Relaxed point defects in ZnTa2O6 (Pbcn)

Each is one defect in a periodic cell, named by the atoms that it adds and removes. Nearby atoms may have rearranged, and its site needn't be the most stable one. Unless it was free, the lattice is the bulk crystal's, which may come from another functional.

One interstitial Zr atom (O96Ta32Zn16Zr, charge +4), loosely relaxed in r2SCAN:
145
Lattice="0 0 -10.118 9.4142 0 -5.059 0 -17.1189 0" pbc="T T T"
Zn 7.071 -6.411 -13.859
Ta 7.07 -0.976 -13.883
O 8.156 -10.672 -13.108
O 8.344 -2.216 -13.11
O 8.096 -16.529 -12.977
O 8.267 -13.456 -13.006
O 8.393 -7.933 -12.977
O 8.199 -4.948 -12.957
O 5.757 -9.202 -12.364
O 6.032 -0.61 -12.257
O 5.977 -12.1 -12.222
O 5.837 -3.625 -12.241
O 5.809 -14.909 -12.142
O 5.979 -6.375 -12.114
Ta 2.367 -16.192 -11.353
Ta 7.063 -16.195 -11.352
Ta 4.723 -13.424 -11.362
Ta 9.405 -13.409 -11.396
Ta 2.353 -4.754 -11.362
Zn 2.387 -10.398 -11.343
Zr 7.027 -10.379 -11.265
Ta 4.686 -7.571 -11.341
Ta 7.055 -4.765 -11.297
Zn 4.718 -1.743 -11.349
O 3.64 -14.918 -10.583
O 8.314 -14.894 -10.603
O 3.462 -6.355 -10.582
O 8.152 -6.366 -10.572
O 3.496 -12.199 -10.46
O 8.134 -12.119 -10.496
O 3.711 -9.201 -10.485
O 8.413 -9.194 -10.459
O 3.593 -3.605 -10.465
O 8.297 -3.593 -10.451
O 3.401 -0.611 -10.445
O 8.104 -0.604 -10.447
O 5.809 -8.062 -9.81
O 1.336 -16.539 -9.73
O 6.035 -16.536 -9.725
O 1.123 -13.563 -9.697
O 5.856 -13.545 -9.722
O 1.092 -7.982 -9.718
O 1.244 -4.985 -9.714
O 5.936 -4.999 -9.694
O 1.335 -10.843 -9.637
O 5.95 -10.818 -9.578
O 1.099 -2.225 -9.597
O 5.804 -2.231 -9.602
Zn 0.004 -15.45 -8.836
Zn 4.727 -15.427 -8.808
Zn 9.41 -15.413 -8.825
Ta 2.411 -12.441 -8.826
Ta 0.296 -9.526 -8.839
Ta 4.642 -9.515 -8.785
Zn 7.063 -6.841 -8.839
Zn 2.366 -6.685 -8.829
Ta 4.704 -3.751 -8.826
Ta 0.022 -3.745 -8.822
Ta 2.368 -0.97 -8.823
Ta 7.072 -0.98 -8.819
Ta 7.069 -12.439 -8.749
O 3.438 -10.818 -8.069
O 8.158 -10.798 -8.12
O 3.686 -7.943 -7.981
O 3.629 -2.223 -8.046
O 8.338 -2.229 -8.045
O 3.39 -16.531 -7.914
O 8.101 -16.538 -7.921
O 3.619 -13.59 -7.931
O 8.311 -13.59 -7.924
O 8.395 -7.982 -7.901
O 3.485 -4.978 -7.932
O 8.215 -4.985 -7.933
O 1.239 -12.165 -7.204
O 5.943 -12.165 -7.168
O 1.088 -9.177 -7.16
O 5.735 -9.164 -7.192
O 1.135 -3.597 -7.181
O 5.839 -3.585 -7.192
O 1.321 -0.6 -7.2
O 6.032 -0.609 -7.199
O 1.076 -14.906 -7.078
O 1.277 -6.35 -7.075
O 5.998 -6.351 -7.099
O 5.808 -14.908 -7.043
Zn 7.101 -10.383 -6.42
Ta 2.349 -16.192 -6.292
Ta 7.069 -16.191 -6.295
Ta 4.694 -13.405 -6.269
Zn 2.334 -10.484 -6.295
Ta 9.406 -7.567 -6.309
Ta 0.04 -7.538 -6.28
Ta 4.721 -7.543 -6.343
Ta 2.377 -4.747 -6.287
Ta 7.081 -4.745 -6.342
Zn 0.004 -1.743 -6.295
Zn 4.716 -1.741 -6.285
O 3.616 -14.911 -5.51
O 8.332 -14.918 -5.508
O 3.602 -9.175 -5.466
O 3.435 -6.361 -5.549
O 8.139 -6.376 -5.512
O 3.471 -12.161 -5.383
O 8.182 -12.131 -5.425
O 3.597 -3.587 -5.403
O 8.302 -3.62 -5.398
O 3.389 -0.599 -5.392
O 8.105 -0.613 -5.388
O 8.403 -9.209 -5.346
O 1.321 -16.529 -4.666
O 6.038 -16.535 -4.67
O 1.074 -13.559 -4.665
O 5.671 -7.887 -4.661
O 1.242 -4.986 -4.656
O 5.937 -4.952 -4.685
O 5.826 -13.505 -4.64
O 1.029 -7.965 -4.645
O 1.281 -10.806 -4.517
O 5.955 -10.671 -4.497
O 1.096 -2.224 -4.542
O 5.797 -2.219 -4.53
Zn 7.067 -8.973 -3.907
Zn 4.717 -15.44 -3.763
Ta 2.307 -12.444 -3.759
Ta 7.06 -12.328 -3.835
Ta 4.411 -9.549 -3.821
Zn 2.347 -6.719 -3.777
Ta 0.019 -3.755 -3.771
Ta 4.711 -3.75 -3.753
Ta 2.358 -0.971 -3.763
Ta 0.086 -9.544 -3.712
O 3.38 -10.835 -2.957
O 3.626 -2.225 -2.988
O 3.394 -16.539 -2.861
O 3.606 -13.543 -2.881
O 3.633 -7.999 -2.865
O 3.478 -4.991 -2.879
O 1.218 -12.193 -2.13
O 1.038 -9.205 -2.086
O 1.132 -3.59 -2.124
O 1.33 -0.609 -2.138
O 1.104 -14.918 -2.001
O 1.278 -6.365 -1.987
Ta 0.023 -13.417 -1.204
Zn 0.01 -1.742 -1.235

One interstitial Zr atom (O96Ta32Zn16Zr, charge +2), loosely relaxed in r2SCAN:
145
Lattice="0 0 -10.118 9.4142 0 -5.059 0 -17.1189 0" pbc="T T T"
Zn 9.379 -15.314 -13.89
Ta 7.043 -12.313 -13.877
Zn 7.085 -6.794 -13.908
Ta 9.404 -3.8 -13.915
O 8.313 -2.208 -13.189
O 8.271 -13.532 -13.104
O 8.143 -10.754 -13.135
O 8.074 -16.54 -13.027
O 8.379 -7.94 -13.002
O 8.186 -4.971 -13.02
O 5.75 -9.119 -12.279
O 5.845 -3.611 -12.295
O 6.014 -0.666 -12.306
O 5.751 -14.902 -12.167
O 5.928 -12.117 -12.248
O 5.978 -6.316 -12.149
Ta 6.949 -16.19 -11.479
Zn 9.353 -1.794 -11.483
Ta 4.677 -13.277 -11.355
Ta 9.343 -13.326 -11.375
Zn 2.354 -10.269 -11.351
Zn 7.071 -10.27 -11.392
Ta 4.704 -7.569 -11.384
Ta 9.41 -7.594 -11.378
Ta 7.07 -4.796 -11.363
Zn 4.673 -1.803 -11.375
Ta 2.346 -16.12 -11.328
O 8.206 -14.981 -10.673
O 3.606 -14.887 -10.599
O 3.436 -6.309 -10.614
O 8.147 -6.317 -10.6
O 3.468 -12.111 -10.49
O 8.14 -12.11 -10.499
O 3.67 -9.11 -10.47
O 8.374 -9.126 -10.467
O 3.556 -3.597 -10.488
O 8.308 -3.541 -10.514
O 3.336 -0.612 -10.504
O 8.068 -0.62 -10.424
O 5.92 -16.54 -9.787
O 5.742 -7.927 -9.754
O 1.216 -4.96 -9.755
O 1.294 -16.498 -9.747
O 1.138 -13.507 -9.705
O 5.83 -13.507 -9.732
O 1.032 -7.931 -9.74
O 5.934 -4.953 -9.738
O 5.71 -2.255 -9.692
O 1.266 -10.736 -9.64
O 5.958 -10.73 -9.619
O 1.084 -2.205 -9.602
Ta 7.005 -12.222 -8.86
Zn 7.064 -6.82 -8.85
Ta 4.639 -3.847 -8.854
Ta 9.404 -3.713 -8.858
Ta 6.759 -0.956 -8.886
Zn 4.699 -15.228 -8.842
Ta 2.343 -12.257 -8.763
Ta 0.003 -9.51 -8.839
Ta 4.694 -9.449 -8.841
Zn 2.34 -6.793 -8.847
Ta 2.342 -0.97 -8.844
Zn 9.397 -0.529 -8.847
O 3.45 -10.727 -8.079
O 8.136 -10.728 -8.076
O 3.618 -2.212 -8.097
O 8.265 -2.099 -8.141
O 3.382 -16.482 -7.986
O 8.081 -16.377 -8.028
O 3.434 -4.996 -7.961
O 8.187 -4.895 -7.986
O 3.592 -13.515 -7.944
O 8.326 -13.439 -7.941
O 3.668 -7.919 -7.941
O 8.381 -7.924 -7.938
O 1.231 -12.087 -7.228
O 5.933 -12.123 -7.21
O 1.04 -9.131 -7.216
O 5.746 -9.112 -7.217
O 1.112 -3.573 -7.218
O 5.811 -3.568 -7.245
O 1.335 -0.602 -7.191
O 5.982 -0.574 -7.207
O 1.061 -14.908 -7.078
O 5.801 -14.896 -7.103
O 1.257 -6.314 -7.065
O 5.97 -6.309 -7.107
Ta 2.374 -16.108 -6.396
Ta 7.069 -4.782 -6.359
Ta 7.062 -16.091 -6.306
Ta 4.696 -13.294 -6.302
Zn 2.344 -10.293 -6.283
Zn 7.063 -10.272 -6.304
Ta 4.705 -7.572 -6.309
Ta 2.327 -4.778 -6.295
Zn 4.699 -1.854 -6.33
O 3.622 -14.905 -5.558
O 8.339 -14.864 -5.574
O 8.149 -6.305 -5.578
O 3.434 -6.303 -5.539
O 8.081 -0.602 -5.483
O 3.526 -12.092 -5.425
O 8.165 -12.069 -5.44
O 3.674 -9.108 -5.413
O 8.379 -9.118 -5.404
O 3.584 -3.565 -5.417
O 8.284 -3.575 -5.441
O 3.423 -0.575 -5.443
O 1.27 -13.343 -4.799
O 6.037 -16.482 -4.698
O 1.318 -16.395 -4.662
O 5.839 -13.518 -4.691
O 1.026 -7.919 -4.687
O 5.751 -7.913 -4.693
O 5.96 -4.998 -4.698
O 1.212 -4.887 -4.673
O 5.97 -10.735 -4.57
O 5.775 -2.225 -4.576
O 1.286 -10.707 -4.53
O 1.126 -2.083 -4.508
Zr 0.034 -14.866 -3.934
Ta 7.056 -0.972 -3.854
Zn 4.717 -15.255 -3.81
Ta 0.004 -9.487 -3.782
Ta 4.743 -9.48 -3.799
Zn 2.359 -6.827 -3.786
Ta 4.76 -3.847 -3.803
Ta 2.637 -0.95 -3.767
Ta 2.409 -12.231 -3.726
O 3.47 -10.708 -2.991
O 3.68 -2.252 -2.967
O 3.426 -16.507 -2.876
O 3.607 -13.511 -2.899
O 3.683 -7.923 -2.885
O 3.464 -4.953 -2.919
O 1.04 -9.12 -2.156
O 1.303 -0.587 -2.235
O 1.236 -12.091 -2.102
O 1.093 -3.541 -2.146
O 1.094 -14.87 -2.02
O 1.263 -6.319 -2.044
Ta 0 -7.591 -1.25
Ta 2.329 -4.797 -1.291
Zn 0.036 -1.816 -1.191
Ta 0.03 -13.23 -1.138

One interstitial Zr atom (O96Ta32Zn16Zr, charge +3, atomic moments summing to 0.8 μB), loosely relaxed in r2SCAN:
145
Lattice="0 0 -10.118 9.4142 0 -5.059 0 -17.1189 0" pbc="T T T"
Zn 7.066 -6.419 -13.861
Ta 7.07 -0.969 -13.884
O 8.171 -10.665 -13.109
O 8.344 -2.216 -13.111
O 8.098 -16.531 -12.978
O 8.267 -13.465 -13.004
O 8.391 -7.927 -12.977
O 8.194 -4.948 -12.963
O 5.755 -9.198 -12.359
O 6.035 -0.615 -12.256
O 5.983 -12.104 -12.193
O 5.834 -3.624 -12.239
O 5.805 -14.923 -12.144
O 5.975 -6.372 -12.112
Ta 2.364 -16.177 -11.355
Ta 7.064 -16.183 -11.351
Ta 4.718 -13.415 -11.363
Ta 9.41 -13.401 -11.394
Ta 2.353 -4.757 -11.363
Zn 2.386 -10.416 -11.342
Zr 7.033 -10.393 -11.269
Ta 4.685 -7.578 -11.339
Ta 7.054 -4.768 -11.3
Zn 4.718 -1.74 -11.349
O 3.64 -14.931 -10.576
O 8.319 -14.908 -10.596
O 3.461 -6.354 -10.585
O 8.153 -6.363 -10.575
O 3.486 -12.2 -10.471
O 8.126 -12.118 -10.51
O 3.707 -9.199 -10.483
O 8.416 -9.19 -10.459
O 3.593 -3.606 -10.466
O 8.297 -3.594 -10.454
O 3.398 -0.616 -10.448
O 8.102 -0.61 -10.449
O 5.806 -8.051 -9.805
O 1.333 -16.544 -9.732
O 6.033 -16.539 -9.726
O 1.123 -13.571 -9.697
O 5.854 -13.552 -9.724
O 1.092 -7.978 -9.718
O 1.246 -4.983 -9.711
O 5.94 -4.997 -9.692
O 1.333 -10.845 -9.637
O 5.94 -10.814 -9.58
O 1.099 -2.225 -9.596
O 5.804 -2.23 -9.601
Zn 0.006 -15.44 -8.836
Zn 4.727 -15.413 -8.808
Zn 9.412 -15.402 -8.824
Ta 2.406 -12.449 -8.821
Ta 7.069 -12.443 -8.755
Ta 0.297 -9.53 -8.837
Ta 4.643 -9.521 -8.784
Zn 7.064 -6.833 -8.84
Zn 2.366 -6.684 -8.829
Ta 0.021 -3.743 -8.822
Ta 4.705 -3.749 -8.826
Ta 2.369 -0.964 -8.823
Ta 7.071 -0.971 -8.821
O 3.44 -10.814 -8.068
O 8.157 -10.792 -8.122
O 3.686 -7.939 -7.981
O 3.63 -2.224 -8.046
O 8.338 -2.228 -8.047
O 3.393 -16.535 -7.917
O 8.103 -16.54 -7.921
O 3.613 -13.593 -7.924
O 8.307 -13.59 -7.919
O 8.394 -7.976 -7.902
O 3.483 -4.977 -7.935
O 8.211 -4.983 -7.938
O 1.248 -12.154 -7.186
O 5.952 -12.156 -7.159
O 1.095 -9.17 -7.161
O 5.736 -9.164 -7.19
O 1.134 -3.599 -7.182
O 5.839 -3.587 -7.191
O 1.324 -0.607 -7.198
O 6.035 -0.613 -7.199
O 1.076 -14.924 -7.085
O 5.805 -14.92 -7.051
O 1.276 -6.349 -7.073
O 5.995 -6.35 -7.097
Zn 7.099 -10.399 -6.413
Ta 2.351 -16.181 -6.294
Ta 7.068 -16.178 -6.297
Ta 4.699 -13.391 -6.265
Zn 2.334 -10.493 -6.296
Ta 4.722 -7.55 -6.343
Ta 9.406 -7.572 -6.31
Ta 0.038 -7.545 -6.279
Ta 2.376 -4.752 -6.288
Ta 7.082 -4.749 -6.342
Zn 0.005 -1.741 -6.296
Zn 4.718 -1.738 -6.286
O 3.438 -6.36 -5.551
O 3.621 -14.923 -5.509
O 8.334 -14.927 -5.508
O 3.601 -9.171 -5.466
O 8.14 -6.373 -5.515
O 3.464 -12.147 -5.398
O 8.171 -12.116 -5.448
O 3.597 -3.588 -5.403
O 8.304 -3.62 -5.4
O 3.389 -0.604 -5.393
O 8.103 -0.616 -5.39
O 8.404 -9.202 -5.345
O 1.321 -16.533 -4.668
O 6.038 -16.537 -4.67
O 1.084 -13.567 -4.666
O 5.676 -7.883 -4.661
O 1.244 -4.984 -4.655
O 5.94 -4.95 -4.682
O 5.829 -13.511 -4.644
O 1.03 -7.958 -4.644
O 1.28 -10.803 -4.515
O 5.948 -10.666 -4.49
O 1.096 -2.223 -4.542
O 5.797 -2.219 -4.53
Zn 7.066 -8.982 -3.902
Zn 4.717 -15.431 -3.764
Ta 2.314 -12.45 -3.762
Ta 7.061 -12.338 -3.829
Ta 4.412 -9.555 -3.821
Zn 2.349 -6.718 -3.776
Ta 0.018 -3.753 -3.772
Ta 4.71 -3.747 -3.753
Ta 2.358 -0.964 -3.765
Ta 0.083 -9.55 -3.714
O 3.385 -10.836 -2.952
O 3.625 -2.225 -2.99
O 3.395 -16.542 -2.86
O 3.602 -13.554 -2.88
O 3.635 -7.996 -2.866
O 3.475 -4.99 -2.883
O 1.228 -12.188 -2.115
O 1.038 -9.203 -2.085
O 1.131 -3.592 -2.125
O 1.33 -0.613 -2.138
O 1.099 -14.924 -2.004
O 1.276 -6.363 -1.986
Ta 0.016 -13.396 -1.2
Zn 0.009 -1.739 -1.236
